Relaxed structures from a DFT study of the Ga vacancy at the threading mixed (a+c) dislocation in GaN (P63mc)

They can include metastable forms and reference structures, such as a clean host or a free molecule. Learned potentials proposed many of the starting structures, and made any amorphous part.

The defect in the dipole's cell (Ga335N336, charge +3), relaxed in r2SCAN:
671
Lattice="19.2073 -19.3712 2.4399 18.9034 19.3712 -3.2153 0 0 10.3674" pbc="T T T"
N 16.952 11.987 -1.854
N 23.339 11.992 -1.781
N 15.467 14.837 -1.797
N 21.723 9.21 -1.747
N 20.17 11.98 -1.746
N 18.719 14.764 -1.657
N 21.916 14.761 -1.637
Ga 28.119 7.426 -1.477
Ga 13.676 10.15 -1.537
N 17.435 17.568 -1.456
Ga 15.304 7.284 -1.363
Ga 26.462 10.163 -1.355
N 20.616 17.534 -1.446
Ga 16.896 10.111 -1.259
Ga 15.335 12.936 -1.305
Ga 23.305 10.161 -1.155
Ga 24.934 12.919 -1.181
Ga 18.563 7.347 -1.114
Ga 24.948 7.431 -1.142
Ga 20.119 10.131 -1.129
Ga 18.57 12.895 -1.12
Ga 21.77 12.908 -1.082
Ga 17.113 4.556 -1.013
Ga 26.761 4.749 -1.022
Ga 21.778 7.388 -1.047
Ga 17.146 15.694 -1.001
Ga 20.374 4.613 -0.875
Ga 23.577 4.652 -0.883
Ga 20.35 15.671 -0.944
Ga 35.312 0.995 -0.677
Ga 28.675 2.117 -0.682
N 32.239 4.815 -0.745
Ga 19.07 18.452 -0.736
Ga 32.199 1.287 -0.583
Ga 19.165 1.822 -0.595
Ga 22.333 1.865 -0.584
Ga 25.507 1.918 -0.611
Ga 30.318 -0.494 -0.436
Ga 21.074 -0.929 -0.272
Ga 24.235 -0.891 -0.278
Ga 27.377 -0.807 -0.282
Ga 33.901 3.839 -0.314
N 7.056 4.635 -0.295
Ga 12.862 0.543 -0.131
N 10.341 4.566 -0.113
N 8.848 7.385 -0.065
Ga 9.87 0.845 0.02
Ga 3.545 0.924 0.026
Ga 6.713 0.917 0.025
Ga 26.215 -3.641 0.059
N 10.516 10.194 0.109
N 31.308 -4.408 0.152
Ga 5.41 3.697 0.24
N 12.114 7.312 0.23
Ga 16.802 -3.794 0.299
Ga 29.491 -3.58 0.282
Ga 8.63 3.665 0.322
Ga 28.015 -6.4 0.38
N 13.706 4.399 0.42
Ga 7.188 6.464 0.441
N 13.719 10.167 0.436
N 28.006 7.438 0.475
Ga 11.912 3.574 0.553
Ga 10.415 6.408 0.641
N 15.333 7.27 0.61
N 26.411 10.181 0.589
Ga 31.27 -6.315 0.746
N 12.202 -4.756 0.703
N 16.918 10.114 0.707
N 15.367 12.962 0.663
Ga 15.4 -6.577 0.795
N 18.579 7.324 0.849
N 24.924 7.413 0.809
N 20.12 10.13 0.828
N 23.286 10.164 0.795
N 18.568 12.911 0.839
N 24.892 12.947 0.767
N 10.642 -7.426 0.87
N 26.659 4.705 0.924
Ga 29.66 6.728 0.933
N 21.781 7.372 0.908
Ga 12.075 9.194 0.877
N 21.747 12.926 0.871
N 33.461 -1.665 1.032
N 17.151 4.499 0.956
Ga 13.67 6.285 1.031
N 17.119 15.721 0.96
N 20.314 15.701 1.013
N 20.393 4.579 1.085
N 23.559 4.625 1.071
Ga 28.023 9.294 1.065
Ga 13.692 12.04 1.086
N 7.554 -7.391 1.243
Ga 13.852 -4.046 1.153
N 29.955 4.629 1.159
Ga 15.277 9.165 1.205
N 19.021 18.49 1.218
Ga 12.277 -6.57 1.308
N 9.222 -4.657 1.258
Ga 33.11 -3.557 1.264
N 35.337 1.03 1.28
N 28.673 2 1.278
N 32.23 1.34 1.363
N 16.028 1.63 1.369
N 19.194 1.778 1.364
N 22.367 1.834 1.376
N 25.544 1.889 1.357
Ga 16.961 6.397 1.429
Ga 26.518 6.548 1.412
Ga 18.513 9.196 1.424
Ga 24.88 9.259 1.376
Ga 16.931 11.974 1.362
Ga 15.442 14.79 1.411
Ga 10.705 -9.221 1.492
N 6.155 -4.607 1.492
N 30.258 -0.452 1.531
Ga 21.719 9.228 1.482
Ga 20.153 11.976 1.48
Ga 23.335 11.998 1.452
N 11.202 -1.98 1.558
Ga 15.641 3.498 1.623
N 34.023 3.894 1.629
Ga 20.202 6.45 1.582
Ga 23.382 6.487 1.573
Ga 18.695 14.741 1.563
Ga 21.893 14.748 1.591
N 4.885 -1.831 1.747
N 8.052 -1.845 1.674
N 14.771 -1.363 1.701
N 17.918 -1.057 1.729
N 21.098 -0.966 1.685
N 24.261 -0.923 1.678
N 27.372 -0.87 1.667
Ga 35.134 -0.854 1.726
Ga 28.019 3.684 1.666
N 30.867 4.074 1.651
Ga 9.16 -6.494 1.773
Ga 10.826 -3.818 1.833
N 12.839 0.568 1.798
Ga 18.835 3.649 1.775
Ga 22.014 3.697 1.816
Ga 25.127 3.738 1.769
Ga 17.413 17.527 1.768
Ga 20.586 17.512 1.78
Ga 32.1 -0.582 1.888
N 19.876 -3.753 2.017
N 23.038 -3.714 1.959
N 26.245 -3.68 2.022
N 3.576 0.943 1.981
N 6.745 0.941 1.979
N 9.891 0.882 1.974
N 19.832 -14.727 2.133
N 23.031 -14.73 2.092
Ga 7.755 -3.702 2.126
Ga 17.691 0.826 2.122
Ga 20.828 0.906 2.111
Ga 23.992 0.944 2.105
Ga 27.169 0.976 2.083
Ga 30.401 1.52 2.069
Ga 33.86 2.026 2.06
N 21.595 -11.988 2.227
N 24.805 -11.977 2.233
N 23.252 -9.233 2.241
N 21.615 -6.493 2.175
N 24.811 -6.467 2.176
N 16.771 -3.878 2.236
Ga 4.619 -3.689 2.247
N 29.515 -3.551 2.226
N 5.442 3.719 2.198
N 16.646 -14.668 2.274
N 20.069 -9.254 2.317
N 26.476 -9.208 2.319
N 18.461 -6.543 2.342
N 28.054 -6.406 2.344
Ga 14.662 0.578 2.254
N 8.668 3.696 2.285
N 18.423 -11.976 2.352
Ga 19.568 -1.89 2.448
Ga 22.726 -1.847 2.41
Ga 25.879 -1.812 2.431
Ga 29.042 -1.666 2.398
Ga 12.89 -1.411 2.4
Ga 9.695 -1.003 2.374
Ga 6.505 -0.927 2.438
N 7.214 6.482 2.401
Ga 19.583 -18.444 2.486
Ga 16.407 -2.031 2.527
Ga 3.331 -0.922 2.471
N 11.949 3.586 2.518
N 15.252 -11.947 2.631
N 16.904 -9.262 2.557
Ga 32.64 4.768 2.585
N 10.455 6.421 2.608
Ga 21.423 -15.681 2.679
N 15.332 -6.548 2.734
N 31.334 -6.306 2.723
Ga 21.492 -4.632 2.688
Ga 24.667 -4.599 2.685
Ga 11.558 1.687 2.703
Ga 2.026 1.849 2.697
Ga 8.369 1.818 2.713
Ga 5.193 1.852 2.69
Ga 18.237 -15.667 2.755
Ga 23.191 -12.912 2.82
Ga 23.227 -7.383 2.834
Ga 18.389 -4.69 2.841
Ga 27.931 -4.509 2.824
N 12.113 9.183 2.85
Ga 20.017 -12.924 2.878
Ga 21.674 -10.163 2.902
Ga 24.856 -10.136 2.897
Ga 20.077 -7.42 2.922
Ga 26.433 -7.341 2.906
Ga 7.073 4.611 2.926
N 29.505 6.617 2.854
Ga 28.071 -10.125 3.038
N 13.769 -9.218 2.954
N 13.721 -3.772 2.973
N 13.736 6.288 3.009
N 27.955 9.29 3.009
Ga 16.87 -12.892 3.055
N 12.157 -11.843 3.146
Ga 18.524 -10.172 3.055
Ga 10.341 4.527 3.097
N 13.717 12.047 3.06
Ga 16.957 -7.447 3.191
Ga 29.671 -7.292 3.156
N 12.207 -6.511 3.248
N 33.092 -3.529 3.225
Ga 8.833 7.368 3.151
N 15.309 9.159 3.177
Ga 15.321 -4.712 3.3
N 24.854 9.237 3.324
Ga 10.48 10.172 3.321
N 16.954 11.983 3.329
Ga 13.733 -12.881 3.394
Ga 15.383 -10.161 3.366
N 10.627 -9.185 3.434
Ga 31.344 -4.446 3.377
N 16.987 6.373 3.395
N 26.464 6.491 3.363
Ga 12.073 7.288 3.439
N 18.529 9.188 3.386
N 21.715 9.212 3.436
N 20.169 11.98 3.438
N 23.335 11.997 3.403
N 15.477 14.822 3.381
N 28.029 3.729 3.537
N 20.193 6.422 3.54
N 23.35 6.446 3.525
N 18.723 14.76 3.525
N 21.916 14.762 3.546
Ga 13.84 -7.426 3.63
N 15.553 3.517 3.555
Ga 13.676 10.146 3.647
N 9.097 -6.449 3.716
N 35.075 -0.818 3.677
N 18.785 3.618 3.734
N 25.062 3.675 3.72
Ga 13.769 4.42 3.659
N 20.618 17.532 3.737
N 17.443 17.557 3.725
Ga 12.272 -10.059 3.836
N 10.735 -3.729 3.774
N 32.005 -0.561 3.85
N 21.961 3.651 3.771
Ga 29.234 5.078 3.815
Ga 15.3 7.283 3.821
Ga 27.984 7.571 3.771
Ga 26.43 10.205 3.838
Ga 12.353 -4.715 3.948
Ga 16.894 10.109 3.925
Ga 15.339 12.928 3.88
N 27.174 0.982 4.041
N 30.55 2.13 4.039
N 33.845 2.059 3.997
Ga 24.899 7.444 4.047
Ga 23.292 10.169 4.03
Ga 24.925 12.933 4.005
Ga 10.704 -7.39 4.114
N 7.693 -3.652 4.072
N 17.639 0.79 4.072
N 20.781 0.859 4.065
N 23.951 0.895 4.06
Ga 18.554 7.348 4.069
Ga 21.759 7.392 4.139
Ga 20.114 10.132 4.055
Ga 18.57 12.892 4.064
Ga 21.767 12.91 4.102
N 4.571 -3.652 4.199
Ga 33.453 -1.737 4.224
N 14.626 0.553 4.187
Ga 17.101 4.554 4.17
Ga 26.523 4.732 4.242
Ga 17.153 15.687 4.184
Ga 20.351 15.671 4.24
N 28.95 -1.762 4.336
N 12.833 -1.326 4.336
N 9.644 -0.949 4.336
Ga 20.344 4.612 4.311
Ga 23.493 4.652 4.322
N 19.61 -18.421 4.441
N 19.519 -1.939 4.403
N 22.684 -1.893 4.365
N 25.857 -1.843 4.387
N 3.281 -0.883 4.425
N 6.452 -0.882 4.394
Ga 19.073 18.449 4.448
Ga 7.572 -7.374 4.479
Ga 9.245 -4.675 4.5
N 16.401 -2.108 4.477
Ga 35.349 0.969 4.516
Ga 28.655 2.089 4.549
N 32.446 4.73 4.491
N 21.451 -15.66 4.633
N 21.447 -4.667 4.64
N 24.647 -4.624 4.645
Ga 32.238 1.219 4.596
Ga 16.002 1.712 4.59
Ga 19.161 1.82 4.588
N 1.982 1.886 4.649
N 5.154 1.889 4.645
Ga 22.326 1.859 4.601
Ga 25.494 1.898 4.579
N 18.277 -15.639 4.703
Ga 6.142 -4.616 4.727
N 11.501 1.779 4.667
N 8.337 1.862 4.671
N 20.017 -12.903 4.827
N 23.205 -12.895 4.774
N 23.211 -7.393 4.789
N 18.315 -4.741 4.785
N 27.913 -4.576 4.799
Ga 11.15 -2.06 4.787
N 21.663 -10.156 4.853
N 24.864 -10.132 4.855
N 20.035 -7.433 4.869
N 26.435 -7.361 4.87
Ga 8.013 -1.875 4.9
Ga 14.752 -1.276 4.94
Ga 21.072 -0.934 4.913
Ga 24.232 -0.902 4.91
Ga 30.446 -0.883 4.885
Ga 27.379 -0.816 4.932
Ga 34.112 3.779 4.871
N 7.061 4.635 4.888
N 16.858 -12.851 4.999
N 18.492 -10.162 5
N 28.098 -10.126 5.004
Ga 4.851 -1.85 4.975
Ga 17.9 -0.996 4.952
N 16.888 -7.466 5.134
N 29.708 -7.309 5.13
Ga 12.861 0.542 5.053
N 10.342 4.566 5.07
N 8.85 7.384 5.118
Ga 18.08 -17.503 5.186
N 15.201 -4.797 5.237
Ga 19.866 -3.717 5.25
Ga 23.011 -3.689 5.187
Ga 26.213 -3.647 5.242
Ga 9.871 0.844 5.204
Ga 3.551 0.921 5.21
Ga 6.715 0.915 5.208
Ga 23.071 -14.754 5.318
N 15.328 -10.147 5.308
N 31.298 -4.425 5.327
N 10.516 10.192 5.293
Ga 19.905 -14.756 5.361
N 13.686 -12.791 5.362
Ga 21.615 -6.472 5.408
Ga 24.791 -6.446 5.403
Ga 5.417 3.696 5.424
Ga 31.055 3.749 5.395
N 12.114 7.312 5.414
Ga 16.791 -14.697 5.484
Ga 21.629 -11.998 5.459
Ga 24.813 -11.988 5.458
Ga 23.258 -9.226 5.471
Ga 26.457 -9.212 5.54
Ga 16.801 -3.795 5.483
Ga 29.482 -3.696 5.527
Ga 8.632 3.664 5.505
Ga 18.487 -11.992 5.589
Ga 20.1 -9.247 5.553
N 13.756 -7.458 5.57
Ga 18.489 -6.515 5.583
Ga 28.007 -6.422 5.563
N 13.703 4.4 5.602
N 29.53 4.88 5.596
Ga 7.19 6.463 5.625
N 13.72 10.164 5.62
Ga 11.912 3.573 5.737
N 28.009 7.493 5.698
N 12.181 -10.104 5.773
Ga 16.966 -9.268 5.798
Ga 10.416 6.408 5.825
N 15.333 7.27 5.794
N 26.41 10.195 5.782
N 15.371 12.956 5.848
Ga 15.362 -11.964 5.863
Ga 31.276 -6.331 5.932
N 12.203 -4.748 5.887
N 16.919 10.112 5.891
Ga 15.397 -6.575 5.979
N 18.579 7.323 6.034
N 24.916 7.418 5.989
N 20.121 10.129 6.013
N 23.285 10.166 5.98
N 18.569 12.911 6.024
N 24.89 12.953 5.953
N 10.636 -7.408 6.053
N 17.151 4.499 6.141
N 21.781 7.37 6.093
Ga 12.076 9.193 6.062
N 21.747 12.928 6.055
N 17.122 15.723 6.145
Ga 13.842 -9.244 6.204
N 33.47 -1.687 6.182
N 26.652 4.689 6.172
Ga 13.671 6.283 6.214
Ga 29.662 6.665 6.161
N 20.314 15.703 6.197
Ga 13.853 -4.039 6.338
N 20.392 4.578 6.272
N 23.562 4.62 6.271
Ga 28.026 9.314 6.281
Ga 13.694 12.037 6.273
Ga 12.279 -11.875 6.414
N 7.543 -7.366 6.423
N 9.221 -4.648 6.441
Ga 15.277 9.164 6.389
N 19.024 18.495 6.402
Ga 12.276 -6.561 6.492
Ga 33.145 -3.561 6.457
N 35.367 1.005 6.468
N 32.296 1.208 6.512
N 19.192 1.777 6.547
N 25.535 1.875 6.53
N 28.68 2.057 6.486
Ga 16.933 11.972 6.547
N 16.027 1.628 6.553
N 22.364 1.831 6.557
Ga 16.962 6.396 6.613
Ga 26.521 6.558 6.591
Ga 18.514 9.195 6.609
Ga 24.881 9.262 6.562
Ga 23.334 11.999 6.637
Ga 15.45 14.784 6.598
Ga 10.687 -9.197 6.678
N 6.152 -4.597 6.675
N 11.202 -1.976 6.742
N 30.319 -0.598 6.706
Ga 21.72 9.227 6.668
Ga 20.154 11.976 6.664
Ga 18.696 14.742 6.748
Ga 15.645 3.496 6.81
N 34.156 3.836 6.787
Ga 28.297 3.901 6.811
Ga 20.203 6.449 6.768
Ga 23.386 6.484 6.763
Ga 21.893 14.75 6.776
N 4.885 -1.828 6.931
N 8.051 -1.841 6.858
N 14.77 -1.365 6.885
N 17.918 -1.058 6.913
N 21.098 -0.967 6.87
N 24.261 -0.925 6.863
Ga 35.138 -0.869 6.908
N 27.399 -0.85 6.877
Ga 9.155 -6.482 6.959
Ga 10.826 -3.814 7.018
N 12.839 0.569 6.982
Ga 18.838 3.648 6.962
Ga 22.022 3.694 7.005
Ga 25.167 3.729 6.968
Ga 17.418 17.536 6.951
Ga 20.586 17.516 6.964
N 18.037 -17.46 7.137
N 23.037 -3.715 7.143
N 19.876 -3.754 7.201
N 26.247 -3.677 7.203
Ga 32.142 -0.619 7.157
N 3.581 0.943 7.165
N 6.746 0.943 7.163
N 9.892 0.884 7.158
Ga 33.866 1.996 7.235
N 19.865 -14.724 7.31
N 23.043 -14.729 7.273
Ga 7.753 -3.697 7.31
Ga 17.691 0.825 7.306
Ga 20.828 0.905 7.294
Ga 23.995 0.944 7.287
Ga 27.197 1.031 7.263
Ga 30.484 1.6 7.276
N 31.157 3.59 7.309
N 16.736 -14.66 7.424
N 21.604 -11.986 7.41
N 24.808 -11.978 7.416
N 23.254 -9.232 7.425
N 21.615 -6.492 7.359
N 24.812 -6.465 7.361
N 16.771 -3.879 7.42
Ga 4.617 -3.684 7.432
N 29.506 -3.594 7.448
Ga 14.662 0.578 7.437
N 5.448 3.72 7.382
N 18.439 -11.974 7.534
N 20.073 -9.252 7.5
N 26.475 -9.212 7.502
N 18.462 -6.543 7.526
N 28.049 -6.418 7.527
N 8.671 3.697 7.469
Ga 19.568 -1.89 7.632
Ga 22.727 -1.848 7.595
Ga 25.889 -1.8 7.608
Ga 29.051 -1.705 7.621
Ga 12.888 -1.407 7.584
Ga 9.695 -1.001 7.559
Ga 6.504 -0.924 7.622
N 7.217 6.483 7.585
Ga 19.598 -18.452 7.671
N 16.91 -9.264 7.74
Ga 16.406 -2.032 7.711
Ga 3.332 -0.92 7.655
N 11.951 3.587 7.703
Ga 32.699 4.654 7.717
N 15.281 -11.954 7.804
N 10.457 6.422 7.793
Ga 18.296 -15.672 7.937
Ga 21.444 -15.683 7.863
N 15.333 -6.55 7.917
N 31.338 -6.311 7.909
Ga 21.492 -4.632 7.872
Ga 24.667 -4.595 7.868
Ga 11.558 1.688 7.887
Ga 2.03 1.848 7.881
Ga 8.369 1.819 7.897
Ga 5.194 1.853 7.874
Ga 23.197 -12.913 8.004
Ga 23.227 -7.382 8.018
Ga 18.389 -4.691 8.025
Ga 27.909 -4.531 8.027
N 12.114 9.185 8.034
Ga 20.031 -12.923 8.061
Ga 21.677 -10.161 8.086
Ga 24.856 -10.137 8.082
N 13.777 -9.222 8.14
Ga 20.079 -7.419 8.105
Ga 26.429 -7.347 8.094
Ga 7.076 4.612 8.111
N 29.642 6.471 8.081
Ga 16.899 -12.894 8.244
Ga 18.531 -10.171 8.239
Ga 28.072 -10.126 8.222
N 13.723 -3.773 8.159
N 13.739 6.289 8.194
N 27.996 9.224 8.218
N 13.714 12.053 8.246
N 12.173 -11.862 8.33
Ga 29.672 -7.293 8.341
Ga 10.343 4.528 8.281
Ga 8.835 7.37 8.335
Ga 16.958 -7.448 8.375
N 12.21 -6.511 8.432
N 33.108 -3.543 8.407
N 15.31 9.161 8.361
Ga 15.322 -4.715 8.484
N 26.504 6.494 8.526
N 24.867 9.227 8.507
Ga 10.481 10.178 8.504
Ga 13.775 -12.854 8.6
Ga 15.391 -10.163 8.552
N 10.631 -9.185 8.615
Ga 31.363 -4.452 8.574
Ga 30.244 4.666 8.64
N 16.993 6.373 8.58
Ga 12.075 7.289 8.623
N 18.532 9.188 8.57
N 15.562 3.517 8.742
N 20.206 6.423 8.725
N 23.38 6.449 8.713
Ga 13.842 -7.43 8.814
N 28.459 3.91 8.848
Ga 13.776 4.422 8.845
N 9.1 -6.448 8.902
N 35.084 -0.814 8.864
N 18.804 3.621 8.92
N 25.206 3.705 8.914
Ga 12.273 -10.077 9.01
N 10.736 -3.728 8.958
N 22.012 3.661 8.96
Ga 12.354 -4.716 9.132
N 32.081 -0.577 9.083
N 20.786 0.866 9.249
N 23.958 0.914 9.246
N 27.157 1.026 9.221
N 30.325 1.366 9.194
N 33.798 2.098 9.183
Ga 10.708 -7.392 9.298
N 7.694 -3.651 9.257
N 17.642 0.792 9.256
N 4.57 -3.649 9.383
Ga 33.468 -1.746 9.433
N 14.628 0.554 9.37
N 22.687 -1.886 9.549
N 12.833 -1.325 9.52
N 9.645 -0.948 9.52
N 19.622 -18.427 9.625
N 19.521 -1.936 9.586
N 25.855 -1.837 9.561
N 28.995 -1.759 9.573
N 3.281 -0.88 9.609
N 6.452 -0.881 9.579
Ga 7.571 -7.366 9.668
Ga 9.247 -4.675 9.684
N 16.402 -2.107 9.661
N 21.467 -15.661 9.818
N 21.449 -4.664 9.824
N 24.649 -4.619 9.828
Ga 16.004 1.712 9.775
N 1.973 1.888 9.834
N 5.151 1.89 9.829
N 18.317 -15.644 9.888
Ga 6.141 -4.612 9.912
N 11.501 1.78 9.851
N 8.335 1.863 9.855
N 20.03 -12.903 10.011
N 23.211 -12.894 9.959
N 21.667 -10.154 10.037
N 24.867 -10.129 10.04
N 23.214 -7.39 9.973
N 18.316 -4.74 9.969
N 27.917 -4.558 9.99
Ga 11.15 -2.059 9.971
N 20.038 -7.432 10.052
N 26.441 -7.353 10.056
Ga 8.013 -1.873 10.084
Ga 14.752 -1.275 10.124
Ga 17.901 -0.995 10.135
N 16.886 -12.865 10.186
N 18.5 -10.163 10.183
N 28.1 -10.123 10.188
Ga 4.85 -1.848 10.16
N 16.891 -7.469 10.318
N 29.709 -7.303 10.314
Ga 18.09 -17.507 10.369
N 15.203 -4.798 10.421
Ga 19.867 -3.715 10.433
Ga 23.014 -3.684 10.37
Ga 19.922 -14.757 10.549
Ga 23.078 -14.753 10.504
N 13.75 -12.845 10.52
N 15.342 -10.161 10.492
Ga 21.636 -11.996 10.643
Ga 24.817 -11.985 10.642
Ga 21.617 -6.469 10.591
Ga 24.794 -6.442 10.586
Ga 16.83 -14.71 10.695
Ga 20.104 -9.246 10.737
Ga 23.26 -9.224 10.654
Ga 26.461 -9.206 10.725
Ga 18.5 -11.992 10.773
N 13.762 -7.462 10.753
Ga 18.491 -6.515 10.766
N 12.206 -10.117 10.949
Ga 15.377 -11.987 11.049
Ga 16.971 -9.272 10.981
Ga 13.854 -9.251 11.381
Ga 12.328 -11.901 11.557
N 18.016 -17.455 12.321
